Relaxed point defects in TiGe2O6 (Pbcn)

Each is one defect in a periodic cell, named by the atoms that it adds and removes. Nearby atoms may have rearranged, and its site needn't be the most stable one. Unless it was free, the lattice is the bulk crystal's, which may come from another functional.

One O vacancy (Ge32O95Ti16), relaxed in r2SCAN:
143
Lattice="0 10.7394 0 0 -16.1091 -9.6387 -13.2057 0 0" pbc="T T T"
O -1.249 -14.021 -9.314
O -5.37 -11.329 -9.316
O -1.248 -8.654 -9.315
O -5.379 -5.971 -9.312
O -5.578 -14.07 -9.234
O -9.968 -14.034 -9.213
O -1.051 -11.381 -9.243
O -9.845 -11.346 -9.212
O -9.968 -8.656 -9.21
O -5.574 -8.688 -9.234
O -9.862 -5.97 -9.202
O -1.041 -6.017 -9.239
Ge -2.235 -12.588 -8.483
Ge -4.358 -9.894 -8.486
Ge -2.235 -7.212 -8.489
Ge -4.372 -4.534 -8.483
Ge -10.986 -12.577 -8.374
Ti -6.611 -12.507 -8.448
Ge -8.85 -9.896 -8.388
Ti -0.03 -9.858 -8.406
Ge -10.99 -7.216 -8.387
Ti -6.599 -7.192 -8.44
Ti -13.2 -4.451 -8.425
Ge -8.825 -4.526 -8.423
O -3.37 -11.352 -7.663
O -3.255 -8.658 -7.658
O -3.377 -5.983 -7.661
O -3.255 -3.298 -7.659
O -12.172 -11.374 -7.63
O -7.839 -11.326 -7.556
O -7.655 -8.69 -7.616
O -11.967 -8.636 -7.553
O -12.126 -5.98 -7.613
O -11.97 -3.284 -7.575
O -7.678 -3.327 -7.624
O -7.924 -5.939 -7.515
O -5.366 -10.143 -6.912
O -1.248 -7.447 -6.908
O -5.385 -4.772 -6.907
O -1.249 -2.096 -6.911
O -9.845 -10.107 -6.8
O -1.053 -10.077 -6.839
O -9.977 -7.4 -6.784
O -5.585 -7.4 -6.83
O -1.056 -4.732 -6.836
O -9.973 -2.051 -6.809
O -5.574 -2.041 -6.837
Ge -10.702 -3.826 -6.164
Ge -2.236 -8.889 -6.075
Ge -4.372 -6.208 -6.074
Ge -2.24 -3.524 -6.081
Ge -4.361 -0.845 -6.078
Ti -6.59 -8.99 -6.015
Ge -10.995 -8.893 -5.973
Ti -0.015 -6.253 -6.018
Ti -6.611 -3.568 -6.038
Ti -13.159 -0.967 -6.003
Ge -8.86 -0.841 -5.981
Ge -8.77 -6.324 -5.911
O -3.378 -4.757 -5.253
O -3.252 -2.077 -5.251
O -3.373 0.612 -5.255
O -7.618 -7.464 -5.187
O -3.251 -7.44 -5.249
O -7.919 -4.773 -5.198
O -12.175 -4.733 -5.233
O -7.655 -2.044 -5.222
O -12.176 0.648 -5.22
O -11.98 -7.462 -5.145
O -12.014 -2.043 -5.123
O -7.842 0.589 -5.142
O -5.383 -5.971 -4.493
O -1.249 -3.281 -4.504
O -5.372 -0.604 -4.502
O -1.251 2.091 -4.494
O -9.852 -5.999 -4.409
O -1.051 -6.014 -4.427
O -9.974 -3.312 -4.406
O -5.583 -3.343 -4.427
O -9.848 -0.616 -4.395
O -1.067 -0.628 -4.421
O -5.555 2.031 -4.418
O -9.967 2.071 -4.397
Ti -13.175 -4.464 -3.66
Ge -4.369 -4.529 -3.666
Ge -2.234 -1.848 -3.669
Ge -4.357 0.831 -3.663
Ge -2.234 3.519 -3.664
Ge -8.864 -4.525 -3.569
Ge -10.986 -1.874 -3.609
Ti -6.608 -1.783 -3.624
Ge -8.851 0.833 -3.565
Ti -0.016 0.862 -3.63
Ge -10.995 3.505 -3.565
Ti -6.575 3.571 -3.575
O -7.65 -3.337 -2.814
O -3.248 -3.296 -2.842
O -12.168 -0.649 -2.804
O -3.373 -0.617 -2.841
O -7.643 2.031 -2.799
O -3.248 2.072 -2.836
O -12.164 4.726 -2.816
O -7.85 4.771 -2.753
O -3.372 4.757 -2.844
O -11.972 -3.289 -2.74
O -7.85 -0.605 -2.737
O -11.975 2.08 -2.74
O -1.245 -2.082 -2.089
O -5.371 0.596 -2.086
O -1.248 3.29 -2.082
O -5.372 5.967 -2.085
O -9.977 -2.079 -1.993
O -5.573 -2.04 -2.015
O -9.847 0.615 -1.976
O -1.052 0.647 -2.011
O -9.968 3.295 -1.989
O -5.555 3.327 -1.999
O -9.851 5.982 -1.983
O -1.044 6.015 -2.023
Ge -4.37 -0.84 -1.252
Ge -2.236 1.852 -1.255
Ge -4.354 4.543 -1.251
Ge -2.222 7.22 -1.264
Ti -0.005 -0.878 -1.206
Ge -8.862 -0.849 -1.169
Ti -6.602 1.776 -1.201
Ge -10.993 1.856 -1.16
Ge -8.853 4.534 -1.162
Ti -0.006 4.513 -1.216
Ge -10.986 7.222 -1.155
Ti -6.619 7.161 -1.224
O -12.172 0.65 -0.401
O -3.374 0.616 -0.43
O -7.649 3.333 -0.404
O -3.249 3.301 -0.426
O -12.171 6.023 -0.398
O -3.368 5.991 -0.433
O -7.662 8.702 -0.395
O -3.248 8.668 -0.432
O -7.841 0.584 -0.326
O -11.966 3.297 -0.33
O -7.845 5.974 -0.331
O -11.971 8.661 -0.327
